Relaxed structures from a DFT study of these cases:
- interstitial B in Ni2Si (Pnma)
- B on Si's site in Ni2Si (Pnma)
- off-center B on Ni's site in Ni2Si (Pnma)

They can include metastable forms and reference structures, such as a clean host or a free molecule. Learned potentials proposed many of the starting structures, and made any amorphous part.

A periodic cell (BNi128Si64), relaxed in r2SCAN:
193
Lattice="0 0 -14.0234 -9.8574 -7.398 -7.0117 -9.8574 7.398 7.0117" pbc="T T T"
Ni -10.698 -6.473 -17.937
Ni -9.005 -4.624 -17.101
Si -11.273 -4.631 -16.701
Si -6.358 -4.615 -16.726
Ni -12.52 -2.779 -16.075
Ni -7.602 -2.771 -16.075
Ni -10.055 -6.534 -15.473
Ni -14.982 -2.778 -15.463
Ni -10.066 -2.79 -15.459
Ni -5.133 -2.767 -15.462
Si -8.844 -4.654 -14.81
Si -13.742 -0.929 -14.829
Si -8.828 -0.931 -14.824
Si -3.88 -0.925 -14.819
Ni -16.435 -0.926 -14.459
Ni -11.437 -4.669 -14.419
Ni -6.569 -4.622 -14.443
Ni -11.468 -0.922 -14.437
Ni -6.557 -0.939 -14.443
Ni -1.602 -0.92 -14.389
Ni -13.163 -2.761 -13.601
Ni -8.255 -2.791 -13.601
Si -10.788 -6.571 -13.213
Si -15.834 -2.77 -13.244
Si -10.889 -2.777 -13.221
Si -5.984 -2.786 -13.221
Ni -9.679 -4.651 -12.56
Ni -4.716 -0.955 -12.57
Ni -14.586 -0.918 -12.586
Ni -9.647 -0.921 -12.578
Ni -7.212 -4.667 -11.956
Ni -12.162 -4.499 -11.993
Ni -17.047 -0.92 -11.985
Ni -12.112 -0.903 -11.96
Ni -7.184 -0.934 -11.965
Ni -2.253 -0.934 -11.945
Si -8.427 -2.785 -11.322
Si -13.381 -2.724 -11.31
Si -18.281 0.936 -11.332
Si -13.361 0.942 -11.325
Si -8.438 0.917 -11.336
Si -3.477 0.916 -11.295
Ni -15.638 -2.767 -10.968
Ni -10.961 -6.275 -10.897
Ni -5.786 -2.79 -10.945
Ni -10.696 -2.738 -10.93
Ni -15.64 0.934 -10.941
Ni -10.697 0.945 -10.941
Ni -5.748 0.897 -10.93
Ni -9.053 -4.61 -10.092
Ni -13.958 -0.883 -10.098
Ni -9.011 -0.924 -10.101
Ni -4.082 -0.936 -10.086
Ni -13.946 2.788 -10.1
Ni -9.006 2.779 -10.134
Ni -4.075 2.772 -10.076
Si -6.374 -4.63 -9.72
Si -16.223 -0.918 -9.729
Si -11.28 -0.894 -9.707
Si -6.362 -0.937 -9.716
Si -1.426 -0.937 -9.71
Si -11.258 2.811 -9.727
Si -6.342 2.755 -9.723
Si -11.327 -4.506 -9.621
Ni -7.616 -2.774 -9.07
Ni -12.556 -2.7 -9.056
Ni -17.455 0.931 -9.075
Ni -7.602 0.919 -9.085
Ni -2.668 0.92 -9.057
Ni -12.525 0.958 -9.08
Ni -12.527 4.628 -9.087
Ni -7.573 4.571 -9.045
Ni -14.995 -2.771 -8.501
Ni -5.16 -2.776 -8.479
Ni -10.066 0.928 -8.464
Ni -5.134 0.944 -8.452
Ni -14.992 0.956 -8.459
Ni -10.068 4.628 -8.476
Ni -10.091 -6.457 -8.449
Ni -10.083 -2.749 -8.427
Si -8.838 -4.611 -7.816
Si -13.775 -0.905 -7.808
Si -8.816 -0.916 -7.817
Si -3.944 -0.907 -7.799
Si -13.742 2.787 -7.816
Si -8.831 2.776 -7.835
Si -3.86 2.777 -7.798
Si -8.863 6.486 -7.792
Ni -1.7 -0.947 -7.46
Ni -11.506 -4.594 -7.373
Ni -6.556 -4.624 -7.435
Ni -16.312 -0.922 -7.42
Ni -11.501 -0.907 -7.423
Ni -6.541 -0.917 -7.43
Ni -11.469 2.779 -7.438
Ni -6.561 2.771 -7.439
Ni -13.192 -2.762 -6.583
Ni -8.231 -2.767 -6.592
Ni -18.135 0.873 -6.586
Ni -13.16 0.94 -6.593
Ni -8.242 0.93 -6.602
Ni -3.269 0.94 -6.573
Ni -13.148 4.623 -6.588
Ni -8.256 4.626 -6.611
Si -10.889 -6.453 -6.192
Si -15.679 -2.789 -6.221
Si -10.907 -2.754 -6.183
Si -5.96 -2.772 -6.21
Si -15.843 0.938 -6.198
Si -10.892 0.928 -6.211
Si -5.974 0.934 -6.21
Si -10.875 4.614 -6.2
Ni -9.647 -4.606 -5.555
Ni -9.647 -0.918 -5.568
Ni -14.582 2.78 -5.574
Ni -9.647 2.768 -5.571
Ni -4.735 2.776 -5.578
Ni -9.653 6.481 -5.557
Ni -14.559 -0.892 -5.539
Ni -4.735 -0.899 -5.548
Ni -7.189 -4.616 -4.956
Ni -17.04 -0.891 -4.962
Ni -7.19 -0.925 -4.951
Ni -2.277 -0.894 -4.998
Ni -12.111 2.774 -4.956
Ni -7.191 2.772 -4.96
Ni -12.103 -4.619 -4.914
Ni -12.105 -0.931 -4.938
Si -13.357 -2.775 -4.293
Si -8.424 -2.773 -4.305
Si -18.431 0.914 -4.306
Si -13.348 0.924 -4.306
Si -8.43 0.921 -4.316
Si -3.514 0.969 -4.302
Si -13.358 4.616 -4.3
Si -8.442 4.616 -4.343
Ni -15.645 -2.78 -3.929
Ni -10.69 -2.776 -3.907
Ni -5.775 -2.771 -3.923
Ni -15.609 0.928 -3.924
Ni -10.703 0.919 -3.925
Ni -5.773 0.924 -3.928
Ni -10.704 4.615 -3.907
Ni -13.95 -0.929 -3.08
Ni -9.014 -0.928 -3.085
Ni -4.069 -0.908 -3.084
Ni -13.949 2.77 -3.088
Ni -9.028 2.767 -3.101
Ni -4.087 2.812 -3.088
Ni -9.02 6.473 -3.139
Si -16.226 -0.928 -2.712
Si -11.283 -0.929 -2.693
Si -6.353 -0.929 -2.705
Si -11.29 2.768 -2.709
Si -6.35 2.765 -2.723
Si -1.506 -0.877 -2.601
Ni -17.481 0.936 -2.088
Ni -12.538 0.913 -2.063
Ni -7.599 0.919 -2.075
Ni -7.592 4.608 -2.139
Ni -2.713 0.987 -2.003
Ni -12.534 4.605 -2.044
Ni -5.141 0.897 -1.455
Ni -15.012 0.901 -1.447
Ni -10.061 0.922 -1.448
Ni -10.039 4.616 -1.386
Si -8.651 6.437 -0.945
Si -13.806 2.751 -0.807
Si -8.755 2.751 -0.844
Si -3.92 2.776 -0.79
Ni -11.537 2.72 -0.452
Ni -6.462 2.734 -0.433
Ni -8.006 4.524 0.335
Ni -18.109 0.938 0.406
Ni -13.169 0.915 0.421
Ni -8.215 0.917 0.411
Ni -3.314 0.918 0.446
Ni -13.28 4.614 0.409
Si -11.065 4.535 0.749
Si -15.839 0.921 0.796
Si -10.882 0.933 0.805
Si -5.934 0.894 0.806
Ni -9.543 6.122 1.108
Ni -9.625 2.818 1.377
Ni -4.69 2.745 1.486
Ni -14.591 2.754 1.459
Ni -7.141 2.703 2.042
Ni -12.102 2.8 2.076
Si -8.316 4.561 2.637
Si -13.364 4.637 2.702
B -10.294 6.784 2.688
Ni -10.64 4.718 3.033
Ni -8.867 6.383 3.936

A periodic cell (BNi128Si64), relaxed in r2SCAN:
193
Lattice="0 0 -14.0234 -9.8574 -7.398 -7.0117 -9.8574 7.398 7.0117" pbc="T T T"
Si -10.926 -6.558 -20.218
Ni -10.731 -6.436 -17.921
Ni -9.018 -4.615 -17.11
Si -11.301 -4.61 -16.719
Si -6.372 -4.613 -16.731
Ni -12.523 -2.766 -16.072
Ni -7.616 -2.757 -16.094
Ni -10.052 -6.466 -15.46
Ni -14.98 -2.809 -15.485
Ni -10.069 -2.772 -15.471
Ni -5.167 -2.825 -15.496
Si -8.82 -4.611 -14.83
Si -13.757 -0.925 -14.822
Si -8.834 -0.925 -14.832
Si -4.143 -0.925 -14.795
Ni -1.928 -0.925 -14.539
Ni -11.479 -4.62 -14.443
Ni -6.553 -4.624 -14.436
Ni -16.188 -0.925 -14.411
Ni -11.483 -0.925 -14.444
Ni -6.55 -0.925 -14.438
Ni -13.168 -2.775 -13.6
Ni -8.232 -2.769 -13.604
Si -10.909 -6.467 -13.232
Si -15.848 -2.787 -13.188
Si -10.895 -2.77 -13.223
Si -5.957 -2.779 -13.22
Ni -9.65 -4.618 -12.584
Ni -9.649 -0.925 -12.578
Ni -14.55 -0.925 -12.539
Ni -4.744 -0.925 -12.521
Ni -12.124 -4.617 -11.972
Ni -12.102 -0.925 -11.958
Ni -7.195 -0.925 -11.961
Ni -7.178 -4.609 -11.947
Ni -17.005 -0.925 -11.922
Ni -2.287 -0.925 -11.939
Si -13.352 -2.768 -11.316
Si -8.435 -2.772 -11.318
Si -18.278 0.92 -11.275
Si -13.352 0.919 -11.316
Si -8.435 0.923 -11.318
Si -3.492 0.927 -11.31
Ni -10.721 -6.454 -10.948
Ni -15.622 -2.781 -10.916
Ni -10.708 -2.774 -10.937
Ni -5.765 -2.765 -10.935
Ni -15.622 0.931 -10.916
Ni -10.708 0.925 -10.937
Ni -5.765 0.915 -10.935
Ni -9.048 -4.615 -10.097
Ni -13.932 -0.925 -10.082
Ni -9.015 -0.925 -10.093
Ni -4.104 -0.925 -10.076
Ni -13.956 2.762 -10.105
Ni -9.048 2.765 -10.097
Ni -4.047 2.77 -10.097
Si -11.296 -4.628 -9.711
Si -6.299 -4.597 -9.709
Si -16.203 -0.925 -9.696
Si -11.285 -0.925 -9.707
Si -6.378 -0.925 -9.713
Si -1.371 -0.925 -9.73
Si -6.299 2.747 -9.709
Si -11.296 2.778 -9.711
Ni -7.592 4.549 -9.158
Ni -12.523 -2.779 -9.064
Ni -7.606 -2.786 -9.074
Ni -12.523 0.93 -9.064
Ni -7.606 0.936 -9.074
Ni -2.669 0.907 -9.059
Ni -12.556 4.585 -9.089
Ni -17.429 0.957 -9.037
Ni -10.065 -2.803 -8.464
Ni -10.065 0.954 -8.464
Ni -10.066 -6.688 -8.441
Ni -14.975 -2.774 -8.443
Ni -5.146 -2.773 -8.444
Ni -14.975 0.924 -8.443
Ni -5.146 0.923 -8.444
Ni -10.066 4.838 -8.441
Si -8.872 -4.715 -7.803
Si -13.725 -0.925 -7.802
Si -8.851 -0.925 -7.81
Si -3.898 -0.925 -7.804
Si -13.722 2.767 -7.817
Si -3.891 2.768 -7.809
Si -8.872 2.866 -7.803
Ni -1.624 -0.925 -7.456
Ni -11.435 -4.687 -7.425
Ni -6.595 -4.641 -7.43
Ni -16.387 -0.925 -7.431
Ni -11.446 -0.925 -7.426
Ni -6.583 -0.925 -7.434
Ni -11.435 2.838 -7.425
Ni -6.595 2.791 -7.43
B -9.871 6.473 -7.03
Ni -13.137 -2.775 -6.588
Ni -8.274 -2.808 -6.611
Ni -18.078 0.946 -6.594
Ni -13.137 0.926 -6.588
Ni -3.32 0.925 -6.59
Ni -8.274 0.959 -6.611
Ni -13.219 4.626 -6.595
Ni -8.311 4.826 -6.608
Si -15.81 -2.775 -6.214
Si -10.861 -2.802 -6.221
Si -6 -2.781 -6.218
Si -15.81 0.926 -6.214
Si -6 0.932 -6.218
Si -10.861 0.953 -6.221
Si -10.926 4.708 -6.194
Ni -9.653 -4.696 -5.573
Ni -14.563 -0.925 -5.563
Ni -9.647 -0.925 -5.569
Ni -4.743 -0.925 -5.571
Ni -14.573 2.77 -5.565
Ni -9.653 2.847 -5.573
Ni -4.735 2.77 -5.574
Ni -9.691 6.473 -5.157
Ni -7.206 -4.651 -4.961
Ni -12.114 -4.611 -4.968
Ni -17.033 -0.925 -4.984
Ni -12.102 -0.925 -4.964
Ni -7.198 -0.925 -4.957
Ni -2.272 -0.925 -4.986
Ni -12.114 2.762 -4.968
Ni -7.206 2.801 -4.961
Si -18.303 0.955 -4.352
Si -13.333 -2.774 -4.306
Si -8.431 -2.78 -4.325
Si -13.333 0.924 -4.306
Si -8.431 0.931 -4.325
Si -3.508 0.929 -4.313
Si -13.349 4.621 -4.298
Si -8.42 4.628 -4.263
Ni -15.603 -2.786 -3.942
Ni -10.7 -2.774 -3.932
Ni -5.78 -2.774 -3.94
Ni -15.603 0.936 -3.942
Ni -10.7 0.925 -3.932
Ni -5.78 0.924 -3.94
Ni -10.731 4.586 -3.897
Ni -13.911 -0.925 -3.091
Ni -9.025 -0.925 -3.098
Ni -4.066 -0.925 -3.08
Ni -13.905 2.778 -3.086
Ni -9.018 2.766 -3.087
Ni -4.098 2.786 -3.093
Ni -8.912 6.473 -2.946
Si -1.494 -0.925 -2.773
Si -16.172 -0.925 -2.747
Si -11.289 -0.925 -2.709
Si -6.351 -0.925 -2.714
Si -11.301 2.761 -2.696
Si -6.372 2.764 -2.708
Ni -7.616 0.908 -2.071
Ni -17.449 1 -2.146
Ni -2.699 0.963 -2.077
Ni -12.523 0.917 -2.049
Ni -12.526 4.641 -2.047
Ni -7.571 4.592 -2.025
Ni -14.98 0.96 -1.462
Ni -5.167 0.976 -1.472
Ni -10.069 0.923 -1.448
Ni -10.052 4.617 -1.437
Si -18.195 -0.925 -1.241
Si -13.749 2.78 -0.798
Si -8.82 2.761 -0.806
Si -3.864 2.782 -0.805
Si -8.808 6.473 -0.735
Ni -11.479 2.771 -0.419
Ni -6.553 2.775 -0.413
Ni -18.169 0.722 0.404
Ni -13.168 0.926 0.424
Ni -8.232 0.92 0.42
Ni -3.362 0.923 0.417
Ni -13.177 4.624 0.422
Ni -8.221 4.603 0.417
Si -15.848 0.938 0.835
Si -10.895 0.921 0.801
Si -5.957 0.93 0.803
Si -10.909 4.617 0.791
Ni -14.593 2.778 1.438
Ni -9.65 2.768 1.439
Ni -4.716 2.779 1.447
Ni -9.676 6.473 1.388
Ni -12.124 2.767 2.051
Ni -7.178 2.759 2.076
Si -13.365 4.62 2.699
Si -8.445 4.594 2.66
Ni -10.721 4.605 3.075
Ni -9.053 6.473 3.736

A periodic cell (BNi128Si63), relaxed in r2SCAN:
192
Lattice="0 0 -14.0234 -9.8574 -7.398 -7.0117 -9.8574 7.398 7.0117" pbc="T T T"
Ni -10.7 -6.483 -17.942
Ni -9.015 -4.629 -17.105
Si -11.289 -4.63 -16.72
Si -6.374 -4.624 -16.722
Ni -12.526 -2.774 -16.08
Ni -7.61 -2.774 -16.075
Ni -10.073 -6.513 -15.461
Ni -14.991 -2.774 -15.47
Ni -10.069 -2.774 -15.468
Ni -5.145 -2.774 -15.459
Si -8.844 -4.64 -14.817
Si -13.737 -0.918 -14.821
Si -8.844 -0.909 -14.817
Si -3.889 -0.928 -14.829
Ni -16.411 -0.924 -14.451
Ni -11.46 -4.644 -14.433
Ni -6.57 -4.623 -14.439
Ni -11.46 -0.904 -14.433
Ni -6.57 -0.925 -14.439
Ni -1.613 -0.93 -14.45
Ni -13.151 -2.774 -13.604
Ni -8.257 -2.774 -13.601
Si -10.854 -6.531 -13.23
Si -15.818 -2.774 -13.231
Si -10.879 -2.774 -13.224
Si -5.981 -2.774 -13.216
Ni -9.653 -4.643 -12.569
Ni -14.572 -0.92 -12.588
Ni -9.653 -0.906 -12.569
Ni -4.72 -0.93 -12.582
Ni -12.112 -4.63 -11.965
Ni -7.188 -4.629 -11.959
Ni -17.036 -0.924 -11.969
Ni -12.112 -0.918 -11.965
Ni -7.188 -0.919 -11.959
Ni -2.247 -0.934 -11.955
Si -13.346 -2.774 -11.321
Si -8.431 -2.774 -11.317
Si -18.285 0.92 -11.322
Si -13.361 0.928 -11.324
Si -8.44 0.934 -11.325
Si -3.486 0.917 -11.314
Ni -15.62 -2.774 -10.951
Ni -10.706 -6.487 -10.948
Ni -10.704 -2.774 -10.939
Ni -5.776 -2.774 -10.93
Ni -15.632 0.929 -10.939
Ni -10.706 0.939 -10.948
Ni -5.761 0.922 -10.934
Ni -9.018 -4.628 -10.097
Ni -13.94 -0.922 -10.102
Ni -9.018 -0.92 -10.097
Ni -4.092 -0.927 -10.093
Ni -13.962 2.772 -10.101
Ni -9.038 2.779 -10.13
Ni -4.076 2.77 -10.092
Si -11.293 -4.629 -9.72
Si -6.363 -4.625 -9.713
Si -16.213 -0.923 -9.723
Si -11.293 -0.919 -9.72
Si -6.363 -0.923 -9.713
Si -1.418 -0.935 -9.685
Si -11.298 2.791 -9.734
Si -6.348 2.775 -9.72
Ni -12.528 -2.774 -9.073
Ni -7.605 -2.774 -9.069
Ni -17.465 0.918 -9.065
Ni -12.534 0.935 -9.077
Ni -7.604 0.936 -9.081
Ni -2.667 0.909 -9.063
Ni -12.543 4.624 -9.083
Ni -7.608 4.624 -9.101
Ni -10.071 -6.475 -8.467
Ni -14.984 -2.774 -8.484
Ni -10.071 -2.774 -8.46
Ni -14.998 0.934 -8.453
Ni -10.071 0.927 -8.467
Ni -10.077 4.624 -8.502
Ni -5.134 -2.774 -8.431
Ni -5.131 0.914 -8.448
Si -8.835 -4.628 -7.814
Si -13.755 -0.917 -7.814
Si -8.835 -0.921 -7.814
Si -3.862 -0.942 -7.807
Si -13.746 2.778 -7.817
Si -8.828 2.778 -7.838
Si -3.88 2.767 -7.81
Si -8.828 6.469 -7.838
Ni -11.481 -4.626 -7.431
Ni -6.565 -4.623 -7.434
Ni -1.6 -1.029 -7.387
Ni -16.374 -0.921 -7.433
Ni -11.481 -0.922 -7.431
Ni -6.565 -0.926 -7.434
Ni -11.47 2.78 -7.438
Ni -6.553 2.773 -7.439
Ni -13.173 -2.774 -6.594
Ni -8.257 -2.774 -6.591
Ni -18.121 0.891 -6.584
Ni -13.156 0.933 -6.591
Ni -8.24 0.93 -6.599
Ni -3.282 0.911 -6.589
Ni -13.152 4.624 -6.594
Ni -8.236 4.624 -6.614
Si -10.887 -6.478 -6.209
Si -15.737 -2.774 -6.221
Si -10.891 -2.774 -6.207
Si -5.993 -2.774 -6.204
Si -15.835 0.931 -6.204
Si -10.887 0.929 -6.209
Si -5.965 0.921 -6.212
Si -10.88 4.624 -6.21
Ni -9.649 -4.629 -5.562
Ni -14.566 -0.903 -5.554
Ni -9.649 -0.92 -5.562
Ni -4.72 -0.945 -5.586
Ni -14.577 2.78 -5.571
Ni -9.641 2.778 -5.574
Ni -4.715 2.769 -5.576
Ni -9.641 6.469 -5.574
Ni -7.186 -4.626 -4.953
Ni -17.045 -0.914 -4.951
Ni -7.186 -0.923 -4.953
Ni -2.268 -0.913 -4.966
Ni -7.179 2.773 -4.958
Ni -12.106 -4.625 -4.947
Ni -12.106 -0.924 -4.947
Ni -12.105 2.784 -4.944
Si -13.35 -2.774 -4.303
Si -8.426 -2.774 -4.302
Si -18.298 0.915 -4.313
Si -13.344 0.932 -4.303
Si -8.427 0.929 -4.31
Si -3.504 0.921 -4.312
Si -13.364 4.624 -4.313
Si -8.424 4.624 -4.327
Ni -15.626 -2.774 -3.934
Ni -10.698 -2.774 -3.92
Ni -5.782 -2.774 -3.921
Ni -15.618 0.927 -3.923
Ni -10.7 0.934 -3.919
Ni -5.774 0.921 -3.927
Ni -10.689 4.624 -3.908
Ni -13.933 -0.921 -3.081
Ni -9.015 -0.919 -3.082
Ni -4.104 -0.923 -3.089
Ni -13.949 2.777 -3.081
Ni -9.011 2.782 -3.09
Ni -4.083 2.771 -3.09
Ni -9.011 6.466 -3.09
Si -16.205 -0.926 -2.708
Si -11.289 -0.918 -2.696
Si -6.374 -0.924 -2.698
Si -1.441 -0.942 -2.723
Si -11.275 2.785 -2.673
Si -6.356 2.772 -2.711
Ni -17.461 0.914 -2.069
Ni -12.525 0.941 -2.051
Ni -7.607 0.931 -2.053
Ni -2.676 0.915 -2.065
Ni -12.54 4.624 -2.069
Ni -7.594 4.624 -2.082
Ni -14.988 0.935 -1.436
Ni -5.141 0.916 -1.442
Ni -10.073 0.965 -1.438
Ni -10.059 4.624 -1.374
Si -13.719 2.792 -0.795
Si -8.793 2.801 -0.806
Si -3.898 2.767 -0.802
Si -8.793 6.446 -0.806
Ni -6.516 2.77 -0.422
Ni -11.457 2.878 -0.375
Ni -18.097 0.92 0.412
Ni -13.139 0.939 0.423
Ni -3.299 0.917 0.421
Ni -8.263 0.959 0.428
Ni -8.101 4.624 0.408
Ni -13.053 4.624 0.458
Si -15.822 0.928 0.8
Si -5.978 0.918 0.808
Si -10.854 0.982 0.794
B -11.024 4.624 0.834
Ni -14.578 2.794 1.425
Ni -9.694 2.971 1.376
Ni -9.694 6.277 1.376
Ni -4.709 2.752 1.457
Ni -12.126 2.763 2.046
Ni -7.188 2.764 2.06
Si -13.367 4.624 2.708
Si -8.448 4.624 2.682
Ni -10.768 4.624 2.978
Ni -9.038 6.468 3.894

A periodic cell (BNi127Si64), relaxed in r2SCAN:
192
Lattice="0 0 -14.0234 -9.8574 -7.398 -7.0117 -9.8574 7.398 7.0117" pbc="T T T"
Ni -10.703 -6.47 -17.95
Ni -9.019 -4.622 -17.111
Si -11.292 -4.622 -16.728
Si -6.342 -4.621 -16.725
Ni -12.536 -2.774 -16.086
Ni -7.598 -2.774 -16.091
Ni -10.067 -6.466 -15.475
Ni -15.003 -2.774 -15.464
Ni -10.067 -2.774 -15.471
Ni -5.126 -2.774 -15.465
Si -8.818 -4.62 -14.831
Si -13.751 -0.926 -14.825
Si -8.818 -0.928 -14.831
Si -3.864 -0.93 -14.822
Ni -11.478 -4.623 -14.444
Ni -6.547 -4.618 -14.446
Ni -16.453 -0.922 -14.437
Ni -11.478 -0.925 -14.444
Ni -6.547 -0.93 -14.446
Ni -1.587 -0.932 -14.429
Ni -13.173 -2.774 -13.604
Ni -8.227 -2.774 -13.608
Si -10.884 -6.473 -13.222
Si -15.811 -2.774 -13.23
Si -10.895 -2.774 -13.224
Si -5.956 -2.774 -13.222
Ni -9.645 -4.62 -12.585
Ni -14.584 -0.92 -12.582
Ni -9.645 -0.929 -12.585
Ni -4.711 -0.934 -12.586
Ni -12.114 -4.617 -11.967
Ni -7.174 -4.617 -11.963
Ni -12.114 -0.931 -11.967
Ni -7.174 -0.932 -11.963
Ni -2.261 -0.912 -11.963
Ni -17.044 -0.922 -11.949
Si -13.359 -2.774 -11.321
Si -8.427 -2.774 -11.325
Si -18.288 0.928 -11.325
Si -13.346 0.922 -11.316
Si -8.429 0.904 -11.337
Si -3.499 0.927 -11.316
Ni -10.7 -6.472 -10.937
Ni -15.633 -2.774 -10.941
Ni -10.701 -2.774 -10.939
Ni -5.758 -2.774 -10.935
Ni -15.619 0.926 -10.936
Ni -10.7 0.923 -10.937
Ni -5.764 0.917 -10.93
Ni -9.02 -4.617 -10.1
Ni -13.945 -0.928 -10.1
Ni -9.02 -0.931 -10.1
Ni -4.084 -0.926 -10.093
Ni -13.923 2.777 -10.092
Ni -8.973 2.773 -10.082
Ni -4.093 2.775 -10.096
Si -11.288 -4.623 -9.716
Si -6.354 -4.617 -9.71
Si -16.213 -0.922 -9.712
Si -11.288 -0.925 -9.716
Si -6.354 -0.931 -9.71
Si -1.44 -0.922 -9.717
Si -11.292 2.755 -9.702
Si -6.36 2.765 -9.702
B -9.49 4.624 -9.478
Ni -12.532 -2.774 -9.071
Ni -7.605 -2.774 -9.073
Ni -17.457 0.931 -9.078
Ni -12.534 0.91 -9.062
Ni -7.601 0.903 -9.078
Ni -2.677 0.926 -9.068
Ni -12.484 4.624 -9.05
Ni -7.627 4.624 -8.976
Ni -10.066 -6.496 -8.463
Ni -14.998 -2.774 -8.456
Ni -10.069 -2.774 -8.458
Ni -14.993 0.935 -8.453
Ni -10.066 0.947 -8.463
Ni -5.141 -2.774 -8.447
Ni -5.145 0.931 -8.442
Si -8.832 -4.629 -7.817
Si -13.759 -0.925 -7.812
Si -8.832 -0.919 -7.817
Si -3.894 -0.923 -7.806
Si -13.721 2.779 -7.81
Si -8.916 2.828 -7.781
Si -3.894 2.775 -7.814
Si -8.916 6.419 -7.781
Ni -11.48 -4.627 -7.433
Ni -6.558 -4.622 -7.427
Ni -16.406 -0.921 -7.431
Ni -11.48 -0.922 -7.433
Ni -6.558 -0.927 -7.427
Ni -1.615 -0.922 -7.434
Ni -11.444 2.782 -7.417
Ni -6.596 2.772 -7.426
Ni -13.165 -2.774 -6.591
Ni -8.242 -2.774 -6.596
Ni -18.088 0.932 -6.602
Ni -13.175 0.916 -6.585
Ni -8.253 0.933 -6.601
Ni -3.304 0.929 -6.589
Ni -13.123 4.624 -6.595
Ni -8.229 4.624 -6.538
Si -10.899 -6.469 -6.206
Si -15.829 -2.774 -6.202
Si -10.891 -2.774 -6.212
Si -5.969 -2.774 -6.201
Si -15.814 0.93 -6.205
Si -10.899 0.92 -6.206
Si -5.984 0.926 -6.205
Si -10.861 4.624 -6.206
Ni -9.648 -4.625 -5.567
Ni -14.581 -0.933 -5.56
Ni -9.648 -0.923 -5.567
Ni -4.722 -0.921 -5.565
Ni -14.568 2.784 -5.574
Ni -9.657 2.782 -5.559
Ni -4.727 2.769 -5.57
Ni -9.657 6.466 -5.559
Ni -2.26 -0.913 -4.967
Ni -12.118 2.761 -4.952
Ni -12.117 -4.617 -4.95
Ni -7.182 -4.621 -4.942
Ni -17.034 -0.905 -4.948
Ni -12.117 -0.932 -4.95
Ni -7.182 -0.928 -4.942
Ni -7.186 2.772 -4.937
Si -13.375 -2.774 -4.307
Si -8.431 -2.774 -4.312
Si -18.286 0.945 -4.325
Si -13.356 0.922 -4.304
Si -8.431 0.922 -4.314
Si -3.489 0.927 -4.304
Si -13.341 4.624 -4.308
Si -8.441 4.624 -4.278
Ni -15.66 -2.774 -3.905
Ni -10.701 -2.774 -3.928
Ni -5.75 -2.774 -3.922
Ni -15.622 0.933 -3.918
Ni -10.703 0.922 -3.927
Ni -5.761 0.923 -3.924
Ni -10.725 4.624 -3.916
Ni -13.95 -0.925 -3.084
Ni -9.019 -0.927 -3.088
Ni -4.066 -0.927 -3.08
Ni -13.941 2.775 -3.081
Ni -9.023 2.766 -3.083
Ni -4.087 2.778 -3.088
Ni -9.023 6.482 -3.083
Si -16.218 -0.915 -2.691
Si -11.292 -0.926 -2.705
Si -6.342 -0.928 -2.702
Si -1.434 -0.906 -2.69
Si -11.297 2.771 -2.706
Si -6.356 2.771 -2.7
Ni -17.458 0.946 -2.066
Ni -12.535 0.924 -2.057
Ni -7.599 0.919 -2.066
Ni -7.6 4.624 -2.063
Ni -2.677 0.939 -2.05
Ni -12.536 4.624 -2.046
Ni -10.067 0.917 -1.452
Ni -10.067 4.624 -1.461
Ni -15.002 0.918 -1.43
Ni -5.135 0.915 -1.441
Si -13.752 2.772 -0.794
Si -8.828 2.765 -0.805
Si -3.902 2.775 -0.8
Si -8.828 6.482 -0.805
Ni -11.473 2.771 -0.423
Ni -6.548 2.77 -0.419
Ni -18.11 0.916 0.411
Ni -13.161 0.92 0.422
Ni -8.231 0.918 0.41
Ni -3.317 0.933 0.427
Ni -13.161 4.624 0.43
Ni -8.243 4.624 0.385
Si -15.841 0.924 0.807
Si -10.884 0.925 0.801
Si -5.957 0.919 0.806
Si -10.874 4.624 0.778
Ni -14.58 2.771 1.447
Ni -9.643 2.779 1.448
Ni -9.643 6.469 1.448
Ni -4.724 2.782 1.451
Ni -12.118 2.762 2.045
Ni -7.177 2.754 2.064
Si -8.382 4.624 2.64
Si -13.336 4.624 2.715
Ni -10.774 4.624 3.107
Ni -8.973 6.475 3.941
